Relaxed structures: P-3m1 PdTe2(0001) on R3m NiS(02-21)

7 cells of PdTe2(0001) on 3 of NiS(02-21), with [1-100] along [01-1-4]; the film is strained by +0.1% and −2.2% in the plane and +1.7% along its normal. The learned potential PET-MAD placed the film on the substrate, for up to three pairs of terminations. DFT then relaxed up to 6 Å on each side of the interface, with the rest of the substrate held and the rest of the film rigid, and the same atoms of each slab alone.

The strained slab of P-3m1 PdTe2(0001) alone (21 Pd and 42 Te atoms), relaxed in r2SCAN+rVV10:
63
Lattice="4.0326 5.5605 0 -13.5172 5.5605 0 0 0 26.88" pbc="T T F"
Te -0.937 1.015 6.795
Te -4.223 3.4 6.794
Te -0.562 4.989 6.795
Te -7.508 5.781 6.795
Te -3.847 7.37 6.795
Te -10.793 8.163 6.794
Te -7.136 9.755 6.796
Pd -1.919 3.117 8.19
Pd -8.866 3.911 8.19
Pd 1.741 4.704 8.191
Pd -5.205 5.499 8.192
Pd -12.15 6.293 8.19
Pd -1.546 7.089 8.19
Pd -8.491 7.881 8.191
Te 0.385 2.834 9.558
Te -6.561 3.63 9.559
Te -2.901 5.219 9.56
Te -9.847 6.014 9.559
Te 0.76 6.808 9.558
Te -6.186 7.602 9.56
Te -9.472 9.985 9.56
Te -0.977 0.959 12.042
Te -4.263 3.342 12.042
Te -0.604 4.931 12.042
Te -7.549 5.725 12.042
Te -3.89 7.314 12.042
Te -10.835 8.108 12.042
Te -7.176 9.697 12.042
Pd -1.956 3.068 13.44
Pd -8.901 3.862 13.44
Pd 1.704 4.657 13.44
Pd -5.242 5.451 13.44
Pd -12.187 6.245 13.44
Pd -1.582 7.04 13.44
Pd -8.528 7.834 13.44
Te 0.353 2.792 14.836
Te -6.592 3.587 14.836
Te -2.933 5.176 14.836
Te -9.878 5.97 14.836
Te 0.727 6.764 14.836
Te -6.219 7.559 14.836
Te -9.505 9.942 14.836
Te -1.011 0.909 17.32
Te -4.297 3.292 17.32
Te -0.638 4.88 17.32
Te -7.583 5.675 17.32
Te -3.924 7.263 17.32
Te -10.869 8.058 17.32
Te -7.21 9.646 17.32
Pd -1.992 3.012 18.689
Pd -8.937 3.807 18.689
Pd 1.667 4.601 18.689
Pd -5.278 5.395 18.689
Pd -12.223 6.19 18.689
Pd -1.619 6.984 18.689
Pd -8.564 7.778 18.689
Te 0.311 2.729 20.086
Te -6.634 3.524 20.086
Te -2.975 5.112 20.086
Te -9.92 5.907 20.086
Te 0.685 6.701 20.086
Te -6.261 7.495 20.086
Te -9.547 9.878 20.086
